Relaxed structures: amorphous SiO2/HfO2 with an oxide layer of 75% Li and 25% Be

Each slab has the added oxide between SiO2 below and HfO2 above. Learned potentials melted, quenched and relaxed it. DFT then relaxed only its middle, for up to 12 steps.

A slab (Be2Hf24Li6O101Si24), relaxed in r2SCAN:
157
Lattice="10.5 0 0 0 10.5 0 0 0 28" pbc="T T F"
O 3.771 7.743 5.483
O 9.585 5.311 5.587
O 9.465 2.635 5.71
O 9.933 0.17 5.761
O 1.26 6.575 5.761
O 5.697 9.625 5.764
O 1.648 9.165 5.861
O 7.476 1.032 6.124
O 9.752 8.157 6.14
Si 2.315 7.725 6.18
Si 10.224 6.617 6.325
O 6.062 6.858 6.255
Si 5.131 8.196 6.27
Si 9.016 1.282 6.478
O 4.958 1.707 6.461
Si 9.757 3.975 6.515
Si 0.182 9.459 6.477
Si 6.038 0.501 6.587
O 5.662 4.224 6.829
O 0.708 3.971 7.232
Si 4.71 3.021 7.399
O 3.136 3.356 7.427
Si 5.891 5.716 7.429
O 8.655 4.036 7.704
O 2.402 7.455 7.79
O 4.741 8.423 7.841
O 9.818 6.382 7.896
O 6.136 0.165 8.147
O 9.345 1.273 8.098
O 0.458 9.829 8.053
Si 1.774 3.389 8.297
O 4.539 5.926 8.32
O 7.151 5.95 8.418
Si 8.667 5.42 8.537
Si 3.788 7.325 8.597
O 1.317 1.88 8.728
Si 0.189 0.711 8.887
O 5.104 2.772 8.943
O 1.568 4.408 9.594
Si 5.773 10.375 9.698
O 9.363 4.971 9.948
O 4.164 10.129 9.889
O 3.611 7.607 10.165
O 0.098 0.428 10.468
Si 5.335 2.606 10.499
O 6.569 9.153 10.465
O 6.098 1.17 10.617
Si 0.363 5.055 10.554
Si 3.561 9.04 10.948
O 6.5 3.613 10.977
O 3.935 2.74 11.246
Li 2.037 3.003 11.2
O 2.072 9.366 11.386
O 0.5 6.38 11.49
Li 8.918 3.386 11.696
Si 1.055 0.102 11.831
O 0.51 4.059 11.884
O 2.019 1.374 12.072
Si 6.362 8.999 12.097
O 4.62 9.022 12.222
Be 3.499 1.717 12.348
O 5.012 5.229 12.29
Si 6.447 4.455 12.384
O 7.959 5.055 12.444
O 6.693 7.587 12.797
Si 0.797 5.448 12.884
Li 6.401 1.641 13.048
O 2.373 5.743 13.046
O 6.802 10.24 12.99
O 0.185 10.172 13.075
O 4.537 1.218 13.283
O 9.023 2.547 13.41
Li 9.177 0.684 13.497
Si 3.922 5.485 13.483
O 6.5 3.47 13.676
O 10.364 5.329 14.19
O 4.508 6.81 14.179
O 3.78 4.117 14.335
Hf 8.408 4.128 14.252
Si 6.112 7.227 14.339
Hf 4.78 10.086 14.277
Li 1.167 9.391 14.513
O 6.955 5.967 14.905
O 2.971 9.852 14.992
O 6.054 8.652 15.1
Si 3.614 3.918 15.927
O 5.197 0.537 16.057
O 8.587 4.305 16.323
O 3.072 2.453 16.383
O 0.962 7.344 16.432
O 2.587 5.029 16.528
O 8.286 1.676 16.629
O 5.126 3.989 16.6
Hf 10.364 5.718 16.746
Hf 3.164 0.292 16.79
O 5.197 6.65 16.812
O 8.598 9.564 16.806
O 8.606 6.721 16.894
Hf 6.992 0.18 16.996
O 1.32 0.757 17.043
Hf 6.811 5.489 17.009
Li 10.113 0.103 17.484
O 0.181 3.839 17.651
O 3.286 9.045 17.847
Hf 8.737 2.886 18.049
Be 3.049 5.225 17.993
Hf 1.573 2.467 18.209
Hf 1.444 7.987 18.248
Hf 8.514 8.185 18.245
O 6.553 9.126 18.247
Hf 5.048 2.824 18.348
Hf 4.971 7.847 18.273
O 6.909 3.896 18.363
O 6.589 1.318 18.633
O 10.356 9.054 18.589
O 3.491 1.294 18.66
O 3.298 3.871 18.682
O 0.042 6.393 18.663
O 3.208 6.576 18.728
O 10.231 1.591 18.779
O 6.821 6.632 18.755
O 1.557 2.505 20.367
O 5.063 2.504 20.361
O 8.561 2.506 20.364
O 1.562 7.756 20.377
O 5.064 7.757 20.377
O 8.566 7.759 20.378
O 1.563 5.23 20.565
O 5.063 5.23 20.56
O 8.562 5.233 20.566
O 1.561 10.478 20.564
O 5.062 10.477 20.564
O 8.562 10.478 20.572
Hf 3.312 1.095 20.847
Hf 6.812 1.093 20.849
Hf 10.311 1.096 20.853
Hf 3.313 6.347 20.858
Hf 6.812 6.348 20.857
Hf 10.313 6.348 20.859
Hf 5.062 3.757 21.946
Hf 8.56 3.757 21.949
Hf 1.562 3.759 21.951
Hf 1.562 9.012 21.96
Hf 5.061 9.012 21.961
Hf 8.562 9.01 21.964
O 3.313 2.466 22.316
O 6.811 2.463 22.318
O 10.308 2.465 22.324
O 3.312 7.718 22.331
O 6.813 7.715 22.333
O 10.315 7.718 22.334
O 3.314 4.906 22.379
O 6.81 4.905 22.378
O 10.312 4.906 22.379
O 3.312 10.162 22.382
O 6.809 10.159 22.385
O 10.313 10.161 22.386

A slab (Be2Hf24Li6O101Si24), relaxed in r2SCAN:
157
Lattice="10.5 0 0 0 10.5 0 0 0 28" pbc="T T F"
O 0.125 0.099 5.448
O 0.422 7.996 5.505
O 2.744 9.601 5.654
O 8.546 9.056 5.751
O 8.246 1.367 5.872
Si 1.164 9.407 5.913
O 8.871 6.288 6.015
O 7.656 3.997 6.056
Si 9.131 0.048 6.154
Si 9.46 7.758 6.235
O 4.395 0.877 6.604
O 6.388 6.367 6.591
O 4.925 8.612 6.669
Si 7.702 5.45 6.791
Si 3.871 9.848 6.839
Si 7.792 2.586 6.862
O 3.899 6.18 7.312
O 3.931 3.467 7.416
Si 5.206 7.167 7.352
O 6.352 2.299 7.515
O 1.158 9.436 7.525
Si 4.771 2.083 7.647
O 9.299 10.493 7.784
O 9.624 7.905 7.871
O 8.867 2.793 8.073
Si 3.706 4.853 8.247
Si 10.282 9.322 8.331
O 7.91 5.144 8.396
O 3.472 9.816 8.427
O 2.251 5.004 8.946
O 5.641 7.363 8.917
O 4.45 1.598 9.161
O 1.056 2.332 9.25
Si 8.786 3.986 9.184
O 4.813 4.949 9.433
O 10.243 4.568 9.533
Li 8.225 6.994 9.631
O 0.231 10.022 9.721
Si 3.853 0.203 9.764
Si 1.268 3.928 9.841
Li 6.29 9.141 9.936
Si 0.953 0.968 10.158
Si 5.348 6.273 10.178
O 2.465 0.533 10.546
O 7.999 3.554 10.506
O 7.903 8.537 10.558
O 4.94 10.038 10.682
O 6.686 5.748 10.938
O 4.408 7.022 11.216
O 1.732 3.839 11.325
O 0.058 1.338 11.482
Si 7.225 4.364 11.672
Si 8.312 8.859 12.057
O 9.853 9.362 12.229
O 6.113 3.333 12.252
Li 4.986 10.305 12.484
Si 10.425 0.289 12.708
Si 3.858 7.257 12.743
O 7.385 10.104 12.719
O 8.218 4.902 12.821
O 2.393 6.527 12.767
Li 2.073 3.072 12.87
O 3.497 8.893 12.917
O 8.207 7.539 12.989
O 1.45 0.183 13.233
Si 5.753 2.6 13.692
Si 8.73 6.192 13.717
O 4.704 1.36 13.773
O 10.356 6.144 13.776
O 9.436 0.811 13.883
O 4.912 6.888 13.872
Si 2.307 9.479 13.879
Si 1.367 6.687 14.03
Si 7.847 0.475 14.052
O 7.176 1.962 14.243
O 1.279 8.307 14.278
Li 6.063 5.557 14.514
O 5.266 3.835 14.602
Be 3.717 1.189 15.126
O 7.943 6.063 15.108
O 2.113 5.978 15.247
O 3.019 10.151 15.168
O 2.967 2.644 15.272
O 7.428 10.07 15.302
Be 4.004 3.795 15.435
Li 5.229 7.97 15.393
O 4.072 1.003 16.864
O 3.985 4.471 16.856
O 6.619 7.837 16.871
O 3.947 7.937 16.919
O 1.383 0.905 17.011
O 6.711 4.446 16.984
O 9.242 4.399 16.989
O 9.181 7.918 16.984
O 1.437 7.997 17.034
O 8.866 0.98 17.07
Hf 7.921 9.495 17.137
O 1.488 4.368 17.168
Hf 2.499 6.205 17.207
Hf 7.886 6.163 17.186
Hf 2.545 9.662 17.25
Hf 2.463 2.631 17.325
Hf 8.005 2.839 17.282
O 6.341 2.472 18.394
Hf 5.255 4.463 18.447
Hf 5.235 7.891 18.449
O 6.318 9.84 18.357
Hf 10.418 0.882 18.51
Hf 10.498 7.943 18.534
Hf 5.093 0.923 18.563
Hf 0.023 4.456 18.564
O 6.364 6.184 18.709
O 0.992 2.604 18.825
O 1.107 6.218 18.755
O 1.08 9.708 18.784
O 3.796 2.7 18.941
O 3.857 6.156 18.892
O 9.071 6.171 18.94
O 3.788 9.696 18.925
O 9.045 9.656 18.949
O 8.989 2.767 18.992
O 4.935 0.933 20.622
O 10.187 0.934 20.633
O 4.935 4.44 20.627
O 10.186 4.437 20.634
O 4.934 7.933 20.623
O 10.188 7.931 20.633
O 2.408 0.933 20.819
O 7.66 0.934 20.823
O 2.405 4.437 20.814
O 7.661 4.435 20.824
O 2.405 7.93 20.82
O 7.659 7.934 20.826
Hf 3.524 2.686 21.101
Hf 8.777 2.684 21.114
Hf 3.526 6.184 21.106
Hf 8.777 6.186 21.117
Hf 3.523 9.682 21.103
Hf 8.775 9.684 21.115
Hf 0.942 0.932 22.214
Hf 6.185 0.933 22.208
Hf 0.943 4.433 22.215
Hf 6.189 4.434 22.211
Hf 0.94 7.931 22.218
Hf 6.185 7.934 22.212
O 2.09 2.686 22.631
O 4.892 2.685 22.576
O 7.334 2.684 22.635
O 10.147 2.684 22.588
O 2.089 6.179 22.638
O 4.891 6.193 22.585
O 7.333 6.182 22.639
O 10.144 6.19 22.594
O 2.09 9.681 22.636
O 4.892 9.685 22.576
O 7.334 9.684 22.639
O 10.148 9.685 22.587

A slab (Be2Hf24Li6O101Si24), relaxed in r2SCAN:
157
Lattice="10.5 0 0 0 10.5 0 0 0 27" pbc="T T F"
O 7.008 1.477 5.045
O 7.602 4.289 5.078
O 7.91 9.407 5.13
O 3.692 1.853 5.245
O 3.615 4.779 5.345
O 8.846 6.849 5.303
O 2.352 7.379 5.421
O 5.194 10.15 5.449
O 0.074 8.82 5.653
O 2.514 9.981 5.747
Si 6.789 10.482 5.689
Si 7.038 2.917 5.815
Si 9.007 8.393 5.856
Si 3.836 0.393 5.999
Si 3.943 3.288 6
Si 7.943 5.652 5.95
Si 1.629 8.667 6.141
Si 2.973 6.073 6.168
O 6.534 6.389 6.262
O 5.534 3.272 6.355
O 1.665 5.462 6.919
O 8.116 2.613 6.981
O 2.869 3.189 7.229
O 4.109 6.675 7.174
O 8.678 5.124 7.314
O 6.96 10.434 7.31
O 0.127 3.354 7.533
O 8.649 8.45 7.454
O 3.984 0.674 7.604
Si 5.672 6.67 7.594
Si 1.584 4.051 7.697
Si 9.042 3.619 7.828
O 1.655 8.47 7.767
Si 7.398 9.168 8.23
O 6.181 8.06 8.289
O 5.913 5.393 8.562
Si 4.952 1.091 8.842
O 6.216 1.962 8.888
O 1.865 4.226 9.303
Si 1.413 8.656 9.339
O 8.766 3.498 9.403
O 5.002 10.03 9.516
O 10.364 8.917 9.595
O 7.9 9.689 9.679
O 3.774 1.514 9.977
Li 7.495 1.491 10.023
O 2.163 9.952 9.968
Si 5.472 5.345 10.193
O 1.935 7.426 10.217
Si 3.654 10.427 10.334
O 4.128 6.193 10.606
Si 9.114 9.054 10.592
O 5.208 3.835 10.748
Si 1.683 3.929 10.873
Si 9.171 3.501 10.972
O 0.261 3.225 11.118
O 6.644 6.023 11.067
O 8.72 7.564 11.069
Si 2.739 6.613 11.356
O 8.344 2.285 11.605
O 2.767 3.028 11.697
O 8.936 4.945 11.665
O 1.786 5.335 11.676
Si 8.046 6.292 11.808
O 3.962 10.001 11.842
O 9.448 10.033 11.802
Si 4.39 3.163 11.975
Li 0.759 10.484 12.199
O 4.942 1.763 12.605
O 6.703 10.398 12.734
Si 5.137 0.158 12.755
O 2.849 7.373 12.798
Hf 8.763 1.019 13.219
O 4.389 4.149 13.262
O 0.209 1.486 13.381
O 7.928 6.714 13.361
Li 7.688 8.855 13.375
Li 2.732 3.34 13.838
O 1.589 9.93 13.884
O 4.505 9.774 14.077
Be 1.382 0.941 14.247
Li 10.346 3.18 14.243
Hf 2.65 8.489 14.421
O 8.719 9.982 14.514
O 8.565 2.499 14.57
Be 5.07 4.238 14.595
O 2.515 1.825 14.812
O 6.163 5.184 15.113
O 6.66 8.474 15.08
Hf 7.513 6.7 15.382
Si 5.308 9.258 15.415
O 4.256 8.085 15.836
O 4.539 3.508 15.871
O 0.097 3.858 16.126
O 9.294 7.567 16.085
O 5.325 0.164 16.205
O 1.771 7.802 16.155
O 10.357 0.707 16.311
Hf 8.887 9.733 16.43
Hf 3.63 1.691 16.485
Hf 8.97 2.553 16.514
O 2.584 10.468 16.925
O 7.836 0.925 16.981
Hf 5.878 4.562 17.113
O 7.486 3.552 17.219
O 6.997 6.242 17.209
Hf 0.224 7.256 17.451
O 2.149 2.442 17.643
Hf 3.455 7.454 17.673
O 7.354 9.112 17.666
O 1.889 5.963 17.784
Hf 1.042 0.65 17.878
Hf 0.957 4.117 17.885
Hf 6.272 0.245 18.021
O 4.958 1.958 18.149
O 4.537 5.869 18.125
O 10.363 9.207 18.093
O 9.943 5.603 18.239
O 10.165 2.335 18.295
O 4.63 9.069 18.301
Li 6.991 7.519 18.5
O 8.34 0.447 19.862
O 3.09 0.464 19.863
O 8.34 3.948 19.857
O 3.091 3.958 19.856
O 3.09 7.467 19.859
O 8.34 7.451 19.86
O 0.369 0.458 20.058
O 5.62 0.456 20.055
O 0.369 3.955 20.058
O 5.619 3.955 20.052
O 0.367 7.46 20.059
O 5.619 7.459 20.054
Hf 4.504 2.206 20.341
Hf 9.755 2.205 20.343
Hf 4.507 5.707 20.337
Hf 9.757 5.704 20.343
Hf 4.503 9.208 20.345
Hf 9.753 9.207 20.346
Hf 1.84 0.46 21.449
Hf 7.089 0.451 21.446
Hf 1.845 3.958 21.444
Hf 7.092 3.95 21.442
Hf 1.842 7.461 21.446
Hf 7.09 7.451 21.445
O 3.138 2.213 21.818
O 8.384 2.199 21.815
O 3.14 5.71 21.81
O 8.389 5.695 21.815
O 3.135 9.212 21.82
O 8.384 9.196 21.82
O 0.694 2.21 21.874
O 5.943 2.204 21.869
O 0.7 5.71 21.869
O 5.947 5.704 21.866
O 0.693 9.212 21.875
O 5.942 9.204 21.873

A slab (Be2Hf24Li6O101Si24), relaxed in r2SCAN:
157
Lattice="10.5 0 0 0 10.5 0 0 0 28" pbc="T T F"
O 0.666 5.363 5.444
O 9.705 2.914 5.526
O 2.442 7.147 5.814
O 4.953 0.424 5.885
O 10.183 0.298 5.953
O 7.594 1.298 5.965
O 0.193 8.203 6.051
O 2.316 9.972 6.051
Si 9.18 1.547 6.303
Si 10.303 4.247 6.26
O 4.221 5.457 6.293
Si 0.956 6.766 6.268
O 5.508 2.968 6.42
O 4.506 8.368 6.513
Si 0.749 9.684 6.516
Si 6.073 1.426 6.567
O 6.653 5.391 6.558
Si 3.874 9.891 6.588
O 9.153 5.271 6.719
Si 3.725 6.947 6.75
Si 5.353 4.503 6.937
O 0.578 3.699 7.581
Si 7.882 5.614 7.563
O 9.308 1.839 7.902
O 0.909 6.389 7.867
O 6.154 0.969 8.133
O 0.769 9.697 8.15
O 7.91 7.113 8.214
O 3.804 10.355 8.152
O 3.369 6.848 8.346
O 5.13 4.514 8.558
Si 10.492 2.656 8.677
O 7.689 4.542 8.784
Si 4.909 0.551 9.102
O 1.204 1.643 9.055
Si 2.011 6.292 9.053
O 4.167 2.184 9.333
O 2.704 4.658 9.391
O 5.983 8.652 9.397
Si 0.961 0.083 9.5
Si 4.062 3.777 9.585
Si 7.211 7.695 9.584
O 10.342 3.608 10.004
Si 6.62 4.715 10.061
O 1.034 6.148 10.392
O 6.698 6.314 10.416
O 2.19 10.04 10.419
O 10.085 10.477 10.361
O 8.36 8.436 10.508
O 4.833 0.121 10.633
O 5.069 4.282 10.813
O 7.466 3.712 11.019
Li 5.24 8.733 11.049
Si 0.41 4.725 11.07
Si 9.108 9.6 11.324
Si 3.395 10.452 11.441
O 9.577 5.019 12.001
O 8.066 0.101 12.111
O 2.996 1.357 12.097
O 1.513 4.126 12.137
Si 8.349 3.97 12.335
O 3.892 9.256 12.384
O 10.012 8.919 12.467
Li 5.254 4.823 12.614
O 9.007 2.543 12.779
O 1.908 7.802 13.034
Hf 2.52 2.812 13.235
Si 8.235 1.212 13.322
O 7.239 4.411 13.441
Si 0.544 8.432 13.575
O 4.138 3.761 13.792
O 6.758 1.621 13.89
Li 1.558 6.121 13.97
Li 6.054 10.025 14.064
O 5.37 7.969 14.339
Hf 3.402 8.626 14.298
O 10.379 7.136 14.37
O 9.148 0.564 14.475
O 1.458 1.835 14.642
O 1.077 9.571 14.612
O 4.224 0.086 14.69
O 7.77 6.945 14.752
Hf 6.206 3.37 14.857
O 3.064 6.713 15.012
O 5.613 5.456 15.233
Si 6.239 6.978 15.298
Si 9.216 6.816 15.461
O 1.735 4.292 15.711
Hf 0.067 0.57 15.81
Be 1.392 2.824 15.769
Hf 3.649 5.098 15.92
O 6.694 9.876 15.944
O 9.491 5.361 16.108
O 4.572 3.166 16.27
O 7.486 3.167 16.298
Hf 4.929 0.096 16.491
O 9.292 8.011 16.584
O 3.731 8.939 16.62
O 0.434 2.361 16.856
O 6.289 7.377 16.895
O 1.034 9.923 17.183
O 8.708 0.591 17.343
Hf 0.248 4.505 17.39
Hf 7.724 9.19 17.495
O 3.993 5.932 17.641
Be 2.569 9.926 17.572
O 3.307 0.84 17.703
O 0.897 6.289 17.791
O 5.937 1.311 17.851
Hf 7.704 2.268 18.025
Hf 4.295 2.663 18.229
Hf 4.433 7.741 18.167
Hf 0.546 8.156 18.174
Li 1.361 1.868 18.567
O 2.474 3.542 18.557
O 9.216 3.856 18.572
Li 7.499 5.095 18.551
O 5.943 9.108 18.621
O 6.061 3.727 18.708
O 2.548 8.743 18.701
O 9.367 8.958 18.785
O 0.709 2.426 20.327
O 4.212 2.424 20.322
O 7.711 2.428 20.321
O 0.718 7.677 20.308
O 4.212 7.675 20.319
O 7.711 7.677 20.312
O 0.717 4.951 20.511
O 4.215 4.951 20.512
O 7.715 4.955 20.51
O 0.716 10.206 20.505
O 4.216 10.202 20.518
O 7.713 10.205 20.513
Hf 2.466 3.836 20.805
Hf 5.965 3.837 20.801
Hf 9.464 3.839 20.806
Hf 2.464 9.088 20.797
Hf 5.965 9.089 20.803
Hf 9.465 9.092 20.791
Hf 0.714 1.171 21.907
Hf 4.215 1.174 21.907
Hf 7.715 1.176 21.905
Hf 0.718 6.428 21.895
Hf 4.216 6.422 21.902
Hf 7.716 6.427 21.898
O 2.461 0.026 22.326
O 5.967 0.026 22.333
O 9.467 0.028 22.323
O 2.464 2.468 22.281
O 5.962 2.469 22.276
O 9.458 2.472 22.283
O 2.467 5.278 22.327
O 5.966 5.276 22.325
O 9.467 5.282 22.325
O 2.459 7.72 22.272
O 5.968 7.717 22.275
O 9.466 7.723 22.262

A slab (Be2Hf24Li6O101Si24), relaxed in r2SCAN:
157
Lattice="10.5 0 0 0 10.5 0 0 0 28" pbc="T T F"
O 9.567 7.525 5.35
O 6.724 8.22 5.328
O 1.742 6.793 5.806
O 4.538 7.1 5.849
Si 8.147 7.855 6.118
Si 0.199 6.823 6.328
Si 5.357 8.448 6.267
O 7.968 3.675 6.498
O 10.166 5.298 6.578
Si 3.17 6.574 6.578
O 4.016 9.436 6.609
O 6.979 1.038 6.791
O 5.403 3.307 6.778
O 3.407 5.007 6.829
O 8.493 9.266 6.9
O 7.877 6.436 6.962
Si 6.842 2.643 7.126
Si 8.683 5.002 7.184
O 6.141 8.973 7.624
Si 7.304 10.127 7.611
Si 4.506 4.257 7.745
O 0.11 7.643 7.73
O 3.148 7.397 7.982
Si 3.329 9.028 8.057
O 1.824 9.548 8.307
O 6.963 2.756 8.736
O 5.345 5.358 8.658
O 3.683 3.305 8.756
O 8.854 4.557 8.757
Si 0.592 8.653 8.894
O 7.638 0.006 9.138
O 9.391 1.949 9.384
O 4.172 9.455 9.373
O 10.077 9.801 9.377
Si 8.362 3.192 9.488
Si 9.052 0.407 9.922
O 0.831 7.853 10.232
Si 3.349 3.356 10.348
Si 5.281 5.681 10.292
O 1.814 3.852 10.441
O 4.799 7.199 10.436
Si 4.425 8.724 10.796
O 4.286 4.557 10.9
Li 6.804 10.493 10.963
O 8.17 3.425 11.064
O 6.574 5.621 11.284
O 8.609 0.291 11.424
O 3.404 2.057 11.37
O 1.948 6.226 11.621
Si 1.64 7.772 11.589
O 3.001 8.622 11.603
O 5.427 9.566 11.693
Si 1.473 4.713 11.757
O 10.407 4.547 11.953
Si 9.089 3.752 12.352
Si 3.064 1.623 12.935
O 6.012 3.7 12.949
Si 6.723 5.157 12.856
O 0.851 8.331 12.907
O 2.367 4.264 13.017
Li 8.16 0.766 13.116
O 9.386 2.35 13.123
O 8.282 4.827 13.245
Be 5.274 10.049 13.263
O 3.456 0.107 13.364
O 1.458 1.687 13.396
O 6.175 0.985 13.484
Li 3.467 8.682 13.702
Li 1.384 10.214 13.836
Si 5.678 2.469 13.941
O 6.398 6.302 13.935
O 3.792 6.528 13.903
O 4.036 2.425 13.978
Be 5.181 7.252 14.105
Si 0.028 1.907 14.246
Si 2.709 5.371 14.204
O 5.287 8.79 14.238
O 1.25 6.16 14.361
Si 0.92 7.717 14.45
O 10.147 0.46 14.858
Li 7.974 6.719 15.09
O 2.133 8.6 15.112
O 10.498 3.176 15.234
O 10.041 8.045 15.192
Li 3.83 1.081 15.367
O 6.169 2.905 15.422
O 2.934 4.43 15.454
O 8.068 5.325 16.634
O 7.837 7.981 16.614
Hf 9.613 9.424 16.613
O 4.556 10.376 16.738
O 2.866 1.783 16.803
O 4.587 7.756 16.791
O 7.843 10.49 16.752
Hf 9.839 4.123 16.851
O 0.978 5.352 16.918
Hf 2.926 9.119 16.944
O 1.049 10.022 17.047
Hf 6.499 3.92 17.091
Hf 6.19 9.061 17.107
Hf 2.56 3.844 17.284
O 4.607 4.7 17.266
O 8.362 2.872 17.478
O 0.622 2.942 17.84
O 9.888 7.873 18.111
O 6.043 2.37 18.28
Hf 4.542 6.402 18.339
Hf 8.048 6.657 18.279
O 2.589 7.676 18.252
Hf 1.257 1.154 18.358
Hf 7.851 1.177 18.37
Hf 4.338 1.281 18.373
Hf 0.922 6.569 18.461
O 6.28 7.705 18.62
O 9.733 0.316 18.671
O 6.47 5.23 18.799
O 9.687 5.286 18.81
O 2.884 10.312 18.824
O 6.228 10.368 18.806
O 2.721 5.249 18.867
O 2.899 2.516 19.026
O 1.03 1.097 20.491
O 4.542 1.099 20.488
O 8.035 1.104 20.488
O 1.039 6.347 20.483
O 4.534 6.349 20.486
O 8.034 6.352 20.483
O 1.036 3.817 20.679
O 4.535 3.82 20.676
O 8.035 3.824 20.683
O 1.033 9.07 20.68
O 4.534 9.071 20.685
O 8.034 9.075 20.679
Hf 2.785 4.936 20.966
Hf 6.284 4.938 20.966
Hf 9.786 4.936 20.966
Hf 2.784 10.184 20.971
Hf 6.284 10.19 20.973
Hf 9.784 10.19 20.972
Hf 1.034 2.35 22.074
Hf 4.536 2.352 22.07
Hf 8.035 2.352 22.075
Hf 1.033 7.597 22.069
Hf 4.534 7.599 22.072
Hf 8.033 7.602 22.068
O 2.787 1.055 22.441
O 6.289 1.057 22.448
O 9.782 1.056 22.449
O 2.785 6.303 22.441
O 6.283 6.306 22.44
O 9.787 6.306 22.437
O 2.785 3.497 22.496
O 6.282 3.5 22.495
O 9.786 3.499 22.498
O 2.781 8.745 22.5
O 6.285 8.748 22.498
O 9.782 8.747 22.496

A slab (Be2Hf24Li6O101Si24), relaxed in r2SCAN:
157
Lattice="10.5 0 0 0 10.5 0 0 0 28" pbc="T T F"
O 8.241 4.316 5.442
O 5.349 4.508 5.574
O 0.232 5.026 5.561
O 10.277 2.437 5.963
O 2.716 5.594 5.975
O 0.695 7.567 6.032
Si 9.689 3.949 6.147
O 0.072 10.287 6.21
Si 6.854 4.629 6.256
O 8.18 1.117 6.404
Si 1.188 6.043 6.379
O 2.595 9.152 6.39
Si 3.985 4.705 6.5
O 5.634 1.477 6.623
O 3.477 3.138 6.739
Si 0.996 9.025 6.698
Si 9.772 1.103 6.762
O 6.851 6.189 6.766
O 5.046 8.304 7.203
Si 7.044 1.832 7.318
Si 4.295 1.884 7.436
O 6.988 3.467 7.408
Si 3.743 9.258 7.54
Si 5.669 6.847 7.706
O 3.729 0.395 7.753
O 9.613 4.097 7.775
O 4.532 5.652 7.75
O 0.929 5.877 7.99
O 0.747 9.041 8.309
O 9.845 1.242 8.413
O 7.288 1.22 8.815
O 4.702 2.615 8.82
Si 10.188 5.199 8.813
O 3.22 8.6 8.933
O 8.946 6.193 9.097
O 6.398 7.083 9.131
Si 8.706 1.401 9.618
Si 1.738 8.606 9.596
Si 7.815 6.938 9.879
O 8.573 8.355 9.969
Si 3.884 3.084 10.175
O 2.954 4.483 10.188
O 0.365 4.775 10.2
O 1.672 7.103 10.327
O 2.98 1.756 10.408
O 1.649 9.88 10.602
O 8.524 0.228 10.671
O 8.918 2.591 10.747
Si 1.74 5.469 10.747
O 5.063 3.357 11.226
Si 2.714 0.435 11.335
O 7.473 6.349 11.342
Si 8.558 9.281 11.251
Li 5.264 8.984 11.421
O 3.937 10.054 11.84
O 7.236 8.834 12.108
O 9.835 9.209 12.233
Si 8.748 2.638 12.416
O 1.658 5.371 12.373
O 1.952 1.199 12.58
Si 6.891 7.253 12.572
O 5.301 7.388 12.626
O 7.194 3.116 12.768
Si 5.556 3.458 12.765
O 9.058 1.11 13.159
O 9.637 3.613 13.29
Be 4.456 6.259 13.279
O 5.169 4.899 13.377
Li 3.685 8.858 13.415
Si 9.838 10.215 13.508
O 4.863 2.266 13.582
O 3.112 6.968 13.742
Si 1.662 6.263 13.767
O 7.664 6.751 13.887
O 0.301 7.15 13.925
Li 0.843 3.585 14.007
Si 2.003 0.787 14.142
O 0.775 10.213 14.222
Li 8.183 3.95 14.523
O 3.357 0.072 14.604
O 8.926 9.472 14.651
Hf 5.296 0.85 14.895
Hf 9.136 7.566 14.932
O 6.193 9.576 14.967
O 1.548 2.04 15.077
O 1.565 5.269 15.066
Li 8.347 0.757 15.329
O 6.874 1.871 15.594
O 7.971 4.308 16.467
O 10.16 7.188 16.643
O 7.665 7.388 16.602
O 9.768 0.754 16.69
Be 6.966 2.905 16.734
O 4.924 0.296 16.831
O 5.075 7.202 16.804
O 5.562 3.86 16.948
Hf 6.04 9.013 16.851
Hf 0.966 1.862 17.016
O 0.207 3.865 17.02
Hf 1.15 5.757 16.995
Hf 6.525 5.658 17.168
O 2.115 7.594 17.399
Li 0.98 9.085 17.394
O 1.9 0.149 17.658
O 2.804 2.449 17.749
O 7.788 2.326 18.101
O 2.769 5.276 18.067
O 7.551 9.5 18.081
Hf 9.091 3.94 18.265
Hf 3.739 7.19 18.342
Hf 9.014 7.454 18.329
Hf 3.697 0.549 18.358
Hf 8.812 0.562 18.393
Hf 4.141 3.775 18.353
O 7.831 5.688 18.643
O 4.667 9.082 18.697
O 5.166 5.645 18.846
O 10.344 5.792 18.779
O 10.091 9.128 18.823
O 10.297 2.133 18.869
O 5.004 2.053 18.959
O 3.829 0.39 20.487
O 9.079 0.392 20.489
O 3.831 3.896 20.488
O 9.08 3.89 20.489
O 3.829 7.391 20.488
O 9.079 7.394 20.488
O 1.106 0.39 20.685
O 6.359 0.392 20.685
O 1.11 3.891 20.684
O 6.358 3.891 20.686
O 1.108 7.387 20.685
O 6.358 7.393 20.684
Hf 5.247 2.141 20.969
Hf 10.495 2.141 20.971
Hf 5.244 5.642 20.971
Hf 10.495 5.639 20.972
Hf 5.244 9.142 20.97
Hf 10.494 9.138 20.971
Hf 2.581 0.389 22.072
Hf 7.833 0.391 22.076
Hf 2.582 3.89 22.075
Hf 7.832 3.891 22.075
Hf 2.582 7.388 22.075
Hf 7.83 7.391 22.074
O 3.879 2.142 22.44
O 9.129 2.144 22.446
O 3.878 5.644 22.447
O 9.126 5.642 22.443
O 3.879 9.141 22.445
O 9.13 9.141 22.447
O 1.437 2.141 22.498
O 6.686 2.141 22.5
O 1.435 5.639 22.501
O 6.685 5.643 22.499
O 1.438 9.139 22.495
O 6.687 9.143 22.498
